Relaxed structures: AlP0.5625Sb0.4375/AlAs on GaAs(001)

Each layer is strained to the substrate's lattice, and an alloy is one quasirandom cell.

A superlattice of the two layers (Al48As24P15Sb9), relaxed in r2SCAN:
96
Lattice="7.9917 0 0 0 7.9917 0 0 0 34.607" pbc="T T T"
Al 0.12 0.03 0.711
Al 7.988 3.961 0.846
Al 3.859 7.988 0.758
Al 4.004 3.993 0.888
P 1.969 0.026 2.182
Sb 6.007 0.015 2.243
P 1.979 3.973 2.184
P 6.02 3.959 2.251
Al 1.899 5.99 3.471
Al 1.983 2.009 3.572
Al 6.148 5.845 3.687
Al 5.994 2.122 3.783
P 0.071 2.02 5.015
P 3.91 2.028 5.018
P 0.106 5.97 5.027
Sb 3.946 5.982 5.095
Al 0.133 0.009 6.352
Al 0.153 3.986 6.379
Al 3.841 0.191 6.523
Al 3.819 3.821 6.553
P 1.932 0.057 7.933
Sb 6.037 0.071 7.946
P 1.927 3.939 7.942
Sb 6.034 3.937 7.953
Al 1.975 5.977 9.198
Al 1.858 2.019 9.37
Al 5.971 6.005 9.514
Al 6.19 1.998 9.693
P 0.13 2.039 11.022
Sb 3.931 2.02 11.009
Sb 0.082 5.974 11.011
Sb 3.875 5.955 11.022
Al 0.179 0.167 12.448
Al 3.784 0 12.628
Al 0.049 3.846 12.576
Al 3.968 3.976 12.744
Sb 6.036 0.034 13.952
P 1.946 3.946 14.039
P 6.057 3.921 13.975
P 1.915 0.055 14.06
Al 1.832 5.985 15.302
Al 6.183 5.837 15.368
Al 1.978 2.014 15.468
Al 6 2.113 15.537
P 3.975 2.032 16.838
P 0.029 5.963 16.848
Sb 3.99 5.977 16.778
P 0.013 2.023 16.855
Al 7.989 0.006 18.169
Al 0.029 3.987 18.219
Al 4.003 0.136 18.267
Al 3.971 3.876 18.32
As 1.974 0.021 19.652
As 6.022 0.023 19.657
As 1.972 3.974 19.717
As 6.021 3.977 19.668
Al 1.971 1.983 21.132
Al 6.027 1.998 21.118
Al 1.999 6.007 21.089
Al 5.995 5.997 21.076
As 4.002 1.993 22.522
As 4 5.998 22.517
As 7.99 5.999 22.521
As 7.991 1.994 22.577
Al 0.002 4.008 23.972
Al 3.998 3.997 23.953
Al -0.001 7.98 23.978
Al 4 7.991 23.959
As 2.004 4 25.396
As 5.991 4 25.396
As 2.004 7.988 25.396
As 5.991 7.988 25.395
Al 2 1.997 26.826
Al 5.994 1.994 26.822
Al 2.002 5.995 26.831
Al 5.993 5.997 26.827
As 4 1.991 28.257
As 7.99 1.991 28.256
As 4.001 6 28.255
As 7.99 5.999 28.258
Al 4.009 3.999 29.671
Al 7.979 3.995 29.677
Al 0.003 7.991 29.703
Al 3.996 7.987 29.697
As 2.003 3.999 31.069
As 5.989 4 31.125
As 2.004 7.985 31.139
As 5.991 7.986 31.135
Al 2.015 2.034 32.52
Al 1.998 5.953 32.541
Al 5.98 1.999 32.555
Al 5.993 5.991 32.576
As 0.019 2.034 33.932
As 3.981 2.029 33.994
As 0.016 5.958 33.992
As 3.977 5.957 33.997
